Relaxed structures: R-3c Al2O3(0001) on F-43m InP(111)A

3 cells of Al2O3(0001) on 4 of InP(111)A, with [1-100] along [10-1]; the film is strained by +1.2% and +1.2% in the plane and −0.5% along its normal. The learned potential PET-MAD placed the film on the substrate, for up to three pairs of terminations. DFT then relaxed up to 6 Å on each side of the interface, with the rest of the substrate held and the rest of the film rigid, and the same atoms of each slab alone.

The interface (48 Al, 28 In, 72 O and 28 P atoms), relaxed in r2SCAN+rVV10:
176
Lattice="8.3241 0 0 4.162 7.2089 0 0 0 53.76" pbc="T T F"
In 2.091 1.187 7.048
P 10.403 6.005 8.126
P 4.055 2.339 8.343
P 8.444 2.329 8.335
P 6.247 6.134 8.347
In 6.249 3.601 8.859
In 10.407 3.769 9.269
In 8.472 7.127 9.274
In 12.339 7.119 9.27
P 6.243 3.603 11.554
P 2.084 3.61 11.799
P 4.159 7.205 11.798
P 8.328 7.207 11.8
In 2.081 1.202 12.567
In 6.243 1.202 12.567
In 4.162 4.806 12.567
In 8.324 4.806 12.567
P 2.081 1.202 15.116
P 6.243 1.202 15.116
P 4.162 4.806 15.116
P 8.324 4.806 15.116
In 4.162 2.403 15.966
In 8.324 2.403 15.966
In 6.243 6.007 15.966
In 10.405 6.007 15.966
P 4.162 2.403 18.514
P 8.324 2.403 18.514
P 6.243 6.007 18.514
P 10.405 6.007 18.514
In 0 0 19.364
In 4.162 0 19.364
In 2.081 3.604 19.364
In 6.243 3.604 19.364
P 0 0 21.913
P 4.162 0 21.913
P 2.081 3.604 21.913
P 6.243 3.604 21.913
In 2.081 1.202 22.762
In 6.243 1.202 22.762
In 4.162 4.806 22.762
In 8.324 4.806 22.762
P 2.069 1.167 25.297
P 6.277 1.215 25.297
P 4.147 4.826 25.296
P 8.337 4.811 25.353
In 4.158 2.4 25.998
In 8.352 2.39 26.222
In 6.22 5.987 26.222
In 10.42 6.045 26.223
P 4.154 2.398 28.622
P 8.394 2.129 28.758
P 5.969 6.067 28.758
P 10.636 6.223 28.762
In 6.438 3.622 29.227
In 10.273 3.775 29.233
In 8.254 7.007 29.227
Al 12.472 7.193 30.688
Al 4.152 2.391 30.981
O 4.13 0.694 31.455
O 1.416 0.75 31.488
O 6.937 0.842 31.492
O 5.632 3.219 31.458
O 2.693 3.258 31.456
O 4.099 5.575 31.492
O 8.265 3.147 31.572
O 9.763 5.575 31.569
O 6.911 5.656 31.573
Al 8.313 4.793 32.142
Al 1.351 2.321 32.33
Al 5.492 4.848 32.333
Al 9.772 7.208 32.332
Al 6.956 2.328 32.603
Al 2.803 4.849 32.604
Al 6.856 7.2 32.6
O 5.531 1.46 33.617
O 2.656 1.659 33.614
O 9.648 3.945 33.595
O 4.266 4.049 33.617
O 6.911 4.062 33.596
O 8.381 6.372 33.594
O 8.426 1.657 33.676
O 5.543 6.263 33.676
O 10.972 6.457 33.676
Al 4.151 2.389 34.469
Al 12.476 7.195 34.465
Al 8.313 4.792 34.636
Al 1.372 2.364 34.961
Al 5.519 4.809 34.961
Al 9.725 7.204 34.961
O 1.263 0.722 35.812
O 7.039 0.721 35.812
O 4.151 0.919 35.811
O 2.877 3.124 35.812
O 5.425 3.125 35.812
O 8.313 3.322 35.811
O 7.039 5.527 35.812
O 9.587 5.528 35.812
O 4.151 5.725 35.811
Al 6.926 2.389 36.638
Al 11.088 4.792 36.638
Al 6.926 7.195 36.638
Al 4.151 2.389 37.134
Al 8.313 4.792 37.134
Al 12.475 7.195 37.134
O 2.763 1.456 37.96
O 5.653 1.653 37.959
O 8.2 1.654 37.959
O 6.925 3.859 37.96
O 4.038 4.057 37.959
O 9.815 4.056 37.959
O 11.087 6.262 37.96
O 5.653 6.459 37.959
O 8.2 6.46 37.959
Al 9.7 2.389 38.787
Al 5.538 4.792 38.787
Al 9.7 7.195 38.787
Al 6.926 2.389 39.282
Al 11.088 4.792 39.282
Al 6.926 7.195 39.282
O 4.265 0.721 40.108
O 6.812 0.722 40.109
O 1.377 0.919 40.108
O 2.65 3.125 40.109
O 8.427 3.124 40.108
O 5.539 3.322 40.108
O 4.265 5.527 40.108
O 6.812 5.528 40.109
O 9.701 5.725 40.108
Al 4.152 2.389 40.934
Al 8.314 4.792 40.934
Al 12.476 7.195 40.934
Al 9.701 2.389 41.431
Al 5.539 4.792 41.431
Al 9.701 7.195 41.431
O 8.312 1.456 42.257
O 2.878 1.653 42.256
O 5.426 1.654 42.256
O 4.15 3.859 42.257
O 7.04 4.056 42.256
O 9.588 4.057 42.256
O 8.312 6.262 42.257
O 5.426 6.46 42.256
O 11.202 6.459 42.256
Al 6.926 2.389 43.091
Al 11.088 4.792 43.091
Al 6.926 7.195 43.091
Al 4.152 2.389 43.554
Al 8.314 4.792 43.554
Al 12.476 7.195 43.554
O 1.469 0.729 44.423
O 4.055 0.737 44.424
O 6.931 0.895 44.424
O 5.631 3.132 44.423
O 8.217 3.14 44.424
O 2.769 3.298 44.424
O 4.055 5.543 44.424
O 9.793 5.535 44.423
O 6.931 5.701 44.424
Al 9.701 2.389 45.42
Al 5.539 4.792 45.42
Al 9.701 7.195 45.42
Al 6.926 2.389 45.691
Al 11.088 4.792 45.691
Al 6.926 7.195 45.691
O 5.593 1.509 46.552
O 2.667 1.58 46.553
O 8.354 1.676 46.552
O 9.755 3.912 46.552
O 6.829 3.983 46.553
O 4.192 4.079 46.552
O 5.593 6.315 46.552
O 10.991 6.386 46.553
O 8.354 6.482 46.552
Al 4.151 2.39 46.72
Al 8.313 4.793 46.72
Al 12.475 7.196 46.72

The strained slab of R-3c Al2O3(0001) alone (48 Al and 72 O atoms), relaxed in r2SCAN+rVV10:
120
Lattice="8.3241 0 0 4.162 7.2089 0 0 0 28.8" pbc="T T F"
Al 4.152 2.388 6.76
Al 8.315 4.791 6.76
Al 12.477 7.194 6.76
O 4.112 0.697 6.878
O 1.476 0.796 6.878
O 6.87 0.865 6.878
O 8.275 3.1 6.878
O 5.637 3.199 6.878
O 2.708 3.268 6.878
O 4.113 5.503 6.878
O 9.799 5.602 6.878
O 6.87 5.671 6.878
Al 1.378 2.388 7.735
Al 5.54 4.791 7.735
Al 9.702 7.194 7.735
Al 6.927 2.388 8.005
Al 2.765 4.791 8.005
Al 6.927 7.194 8.005
O 5.535 1.478 9.009
O 2.673 1.646 9.009
O 8.412 1.637 9.009
O 9.696 3.881 9.009
O 4.25 4.04 9.009
O 6.835 4.05 9.009
O 5.534 6.283 9.009
O 8.412 6.442 9.009
O 10.997 6.453 9.009
Al 4.152 2.388 9.884
Al 8.315 4.791 9.884
Al 4.153 7.194 9.884
Al 1.378 2.388 10.339
Al 5.54 4.791 10.339
Al 9.702 7.194 10.339
O 1.264 0.721 11.18
O 7.041 0.72 11.179
O 4.153 0.917 11.178
O 2.879 3.123 11.179
O 5.426 3.124 11.18
O 8.315 3.32 11.178
O 7.041 5.526 11.179
O 9.588 5.527 11.18
O 4.153 5.723 11.178
Al 6.928 2.388 12.005
Al 2.766 4.79 12.005
Al 6.928 7.194 12.005
Al 4.153 2.387 12.501
Al 8.315 4.79 12.501
Al 4.153 7.193 12.501
O 2.764 1.455 13.328
O 5.654 1.652 13.326
O 8.202 1.653 13.326
O 6.926 3.858 13.328
O 4.04 4.056 13.326
O 9.816 4.054 13.326
O 11.088 6.261 13.328
O 5.654 6.457 13.326
O 8.202 6.459 13.326
Al 1.378 2.387 14.154
Al 5.54 4.79 14.154
Al 9.702 7.193 14.154
Al 6.927 2.387 14.649
Al 2.765 4.79 14.649
Al 6.927 7.193 14.649
O 4.266 0.72 15.476
O 6.813 0.721 15.476
O 1.378 0.917 15.475
O 2.651 3.124 15.476
O 8.428 3.123 15.476
O 5.54 3.32 15.475
O 4.266 5.526 15.476
O 6.813 5.527 15.476
O 9.702 5.723 15.475
Al 4.153 2.388 16.302
Al 8.315 4.79 16.302
Al 4.153 7.194 16.302
Al 1.378 2.387 16.798
Al 5.54 4.79 16.798
Al 9.702 7.193 16.798
O 8.314 1.455 17.624
O 2.879 1.652 17.623
O 5.427 1.653 17.623
O 4.152 3.858 17.624
O 7.042 4.054 17.623
O 9.589 4.056 17.623
O 8.314 6.261 17.624
O 5.427 6.459 17.623
O 11.204 6.457 17.623
Al 6.927 2.387 18.459
Al 2.765 4.79 18.459
Al 6.927 7.193 18.459
Al 4.153 2.387 18.921
Al 8.315 4.79 18.921
Al 4.153 7.193 18.921
O 1.471 0.728 19.79
O 4.057 0.735 19.791
O 6.932 0.894 19.791
O 5.633 3.131 19.79
O 8.219 3.138 19.791
O 2.77 3.297 19.791
O 4.057 5.541 19.791
O 9.795 5.534 19.79
O 6.932 5.7 19.791
Al 1.378 2.388 20.787
Al 5.54 4.791 20.787
Al 9.702 7.194 20.787
Al 6.928 2.388 21.059
Al 2.766 4.791 21.059
Al 6.928 7.194 21.059
O 5.594 1.508 21.919
O 2.669 1.579 21.92
O 8.355 1.675 21.919
O 9.756 3.911 21.919
O 6.831 3.982 21.92
O 4.193 4.078 21.919
O 5.594 6.314 21.919
O 10.993 6.385 21.92
O 8.355 6.481 21.919
Al 4.152 2.389 22.087
Al 8.314 4.792 22.087
Al 12.476 7.195 22.087

The interface (48 Al, 28 In, 72 O and 28 P atoms), relaxed in r2SCAN+rVV10:
176
Lattice="8.3241 0 0 4.162 7.2089 0 0 0 53.76" pbc="T T F"
P 4.209 2.432 6.728
P 8.28 2.431 6.725
P 6.242 5.951 6.724
In 0.385 0.223 7.825
In 3.786 0.215 7.818
In 2.081 3.165 7.824
In 6.245 3.604 7.8
P 10.407 3.626 10.335
P 8.344 7.197 10.334
P 12.468 7.197 10.335
P 6.245 3.603 10.362
In 2.082 1.201 11.2
In 6.243 1.217 11.185
In 4.178 4.798 11.185
In 8.311 4.798 11.185
P 2.081 1.202 13.741
P 6.243 1.202 13.741
P 4.162 4.806 13.741
P 8.324 4.806 13.741
In 4.162 2.403 14.59
In 8.324 2.403 14.59
In 6.243 6.007 14.59
In 10.405 6.007 14.59
P 4.162 2.403 17.139
P 8.324 2.403 17.139
P 6.243 6.007 17.139
P 10.405 6.007 17.139
In 0 0 17.989
In 4.162 0 17.989
In 2.081 3.604 17.989
In 6.243 3.604 17.989
P 0 0 20.538
P 4.162 0 20.538
P 2.081 3.604 20.538
P 6.243 3.604 20.538
In 2.081 1.202 21.387
In 6.243 1.202 21.387
In 4.162 4.806 21.387
In 8.324 4.806 21.387
P 2.081 1.202 23.936
P 6.243 1.202 23.936
P 4.162 4.806 23.936
P 8.324 4.806 23.936
In 6.244 6.008 24.665
In 4.163 2.402 24.772
In 10.405 6.01 24.768
In 8.313 2.397 24.947
P 6.289 6.037 27.165
P 4.072 2.478 27.32
P 10.438 5.893 27.312
In 4.24 0.035 27.642
P 8.287 2.387 27.612
In 6.121 3.687 28.227
In 4.174 7.075 28.236
In 10.39 3.598 28.602
P 5.201 5.418 29.969
Al 2.722 4.017 31.138
O 4.316 5.001 31.421
Al 6.952 6.431 31.411
O 6.986 0.008 31.809
O 4.278 0.058 31.78
Al 7.028 1.706 31.839
O 8.526 2.502 31.844
O 5.574 2.597 31.839
O 9.774 4.955 31.845
O 1.444 0.172 31.941
O 2.833 2.456 31.879
O 6.986 4.791 31.985
Al 4.227 1.669 32.657
Al 8.471 4.091 32.72
Al 4.24 6.513 32.712
Al 9.784 6.462 32.91
Al 1.513 1.698 32.986
Al 5.726 4.022 33.108
O 5.572 0.919 33.916
O 11.326 5.709 33.909
O 8.408 0.756 33.977
O 2.995 0.939 33.99
O 4.29 3.173 33.967
O 7.151 3.271 34
O 9.703 3.317 33.998
O 8.448 5.55 33.994
O 5.515 5.694 33.963
Al 2.877 4.064 34.791
Al 7.051 6.468 34.803
Al 7.04 1.634 34.863
Al 4.255 1.655 35.289
Al 8.442 4.054 35.312
Al 4.269 6.449 35.302
O 7.042 0.179 36.132
O 5.768 2.385 36.132
O 8.315 2.386 36.133
O 2.88 2.582 36.132
O 4.153 4.789 36.133
O 9.93 4.788 36.132
O 7.042 4.985 36.132
O 5.768 7.191 36.132
O 8.315 7.192 36.133
Al 1.493 1.65 36.958
Al 5.655 4.053 36.958
Al 9.817 6.455 36.958
Al 7.042 1.649 37.455
Al 2.88 4.052 37.455
Al 7.042 6.455 37.455
O 5.654 0.717 38.281
O 2.767 0.915 38.28
O 8.543 0.914 38.279
O 9.816 3.12 38.281
O 4.381 3.317 38.279
O 6.929 3.318 38.28
O 5.654 5.523 38.281
O 8.543 5.72 38.279
O 11.091 5.721 38.28
Al 4.267 1.649 39.108
Al 8.429 4.052 39.108
Al 4.267 6.455 39.108
Al 1.493 1.649 39.602
Al 5.655 4.052 39.602
Al 9.817 6.455 39.602
O 4.267 0.179 40.428
O 2.993 2.385 40.429
O 5.541 2.386 40.43
O 8.429 2.582 40.428
O 7.155 4.788 40.429
O 9.703 4.789 40.43
O 4.267 4.985 40.428
O 5.541 7.192 40.43
O 11.317 7.191 40.429
Al 7.042 1.65 41.255
Al 2.88 4.053 41.255
Al 7.042 6.455 41.255
Al 4.267 1.649 41.751
Al 8.429 4.052 41.751
Al 4.267 6.455 41.751
O 2.879 0.717 42.578
O 5.769 0.914 42.576
O 8.316 0.915 42.577
O 7.041 3.12 42.578
O 4.154 3.318 42.577
O 9.931 3.317 42.576
O 11.203 5.523 42.578
O 5.769 5.72 42.576
O 8.316 5.721 42.577
Al 1.492 1.649 43.412
Al 5.654 4.052 43.412
Al 9.817 6.455 43.412
Al 7.042 1.649 43.875
Al 2.88 4.052 43.875
Al 7.042 6.455 43.875
O 1.498 0.156 44.744
O 2.784 2.4 44.744
O 8.522 2.393 44.744
O 5.659 2.559 44.744
O 4.36 4.796 44.744
O 6.946 4.803 44.744
O 9.822 4.962 44.744
O 8.522 7.199 44.744
O 11.108 7.206 44.744
Al 4.267 1.65 45.741
Al 8.429 4.053 45.741
Al 4.267 6.456 45.741
Al 1.493 1.65 46.012
Al 5.655 4.053 46.012
Al 9.817 6.456 46.012
O 5.558 0.841 46.874
O 8.483 0.77 46.872
O 2.92 0.937 46.873
O 4.321 3.173 46.872
O 9.72 3.244 46.874
O 7.082 3.34 46.873
O 5.558 5.647 46.874
O 8.483 5.576 46.872
O 11.244 5.743 46.873
Al 7.042 1.651 47.04
Al 2.879 4.054 47.04
Al 7.042 6.457 47.04
